Relaxed crystal structures

NbFeSi2 (Pbam), relaxed in r2SCAN:
{"group": "Pbam", "cell": {"a": 8.652, "b": 9.656, "c": 7.536}, "sites": [["Nb", "4g", 0.1674, 0.18, 0], ["Nb", "8i", 0.1718, 0.4514, 0.2451], ["Fe", "4e", 0, 0, 0.2438], ["Fe", "8i", 0.0892, 0.7458, 0.2492], ["Si", "4g", 0.0397, 0.618, 0], ["Si", "4g", 0.1233, 0.8929, 0], ["Si", "4h", 0.0429, 0.6211, 0.5], ["Si", "4h", 0.1147, 0.8961, 0.5], ["Si", "8i", 0.1618, 0.1807, 0.3456]]}

NbGe2 (P6222), no spin, relaxed in r2SCAN:
{"group": "P6_222", "cell": {"a": 4.98, "c": 6.776}, "sites": [["Nb", "3d", 0.5, 0, 0.5], ["Ge", "6j", 0.1633, 0.3266, 0.5]]}

Nb12Fe12GeSi23 (Pm), no spin, relaxed in r2SCAN:
{"group": "Pm", "cell": {"a": 9.637, "b": 7.53, "c": 8.629, "beta": 89.97}, "sites": [["Nb", "1a", 0.18, 0, 0.1674], ["Nb", "1a", 0.8166, 0, 0.8306], ["Nb", "1a", 0.6801, 0, 0.3304], ["Nb", "1a", 0.3171, 0, 0.6675], ["Nb", "2c", 0.4498, 0.2433, 0.1697], ["Nb", "2c", 0.5466, 0.2433, 0.8277], ["Nb", "2c", 0.9505, 0.2393, 0.3299], ["Nb", "2c", 0.047, 0.2438, 0.6698], ["Fe", "2c", -0.0011, 0.2435, -0.0022], ["Fe", "2c", 0.4983, 0.2451, 0.4989], ["Fe", "2c", 0.7433, 0.2481, 0.0899], ["Fe", "2c", 0.2526, 0.2493, 0.9074], ["Fe", "2c", 0.2447, 0.2496, 0.4077], ["Fe", "2c", 0.7521, 0.2494, 0.5899], ["Si", "1a", 0.6166, 0, 0.0385], ["Si", "1a", 0.3798, 0, 0.9591], ["Si", "1a", 0.1179, 0, 0.46], ["Si", "1a", 0.8797, 0, 0.54], ["Si", "1a", 0.8943, 0, 0.1195], ["Si", "1a", 0.1028, 0, 0.8776], ["Si", "1a", 0.3944, 0, 0.3778], ["Si", "1a", 0.6025, 0, 0.6198], ["Si", "1b", 0.6183, 0.5, 0.0414], ["Si", "1b", 0.3755, 0.5, 0.955], ["Si", "1b", 0.1209, 0.5, 0.4554], ["Si", "1b", 0.876, 0.5, 0.5427], ["Ge", "1b", 0.8986, 0.5, 0.1219], ["Si", "1b", 0.103, 0.5, 0.8831], ["Si", "1b", 0.3971, 0.5, 0.3859], ["Si", "1b", 0.5999, 0.5, 0.6122], ["Si", "2c", 0.18, 0.3444, 0.159], ["Si", "2c", 0.8176, 0.3448, 0.8376], ["Si", "2c", 0.6784, 0.3445, 0.3391], ["Si", "2c", 0.318, 0.3449, 0.659]]}
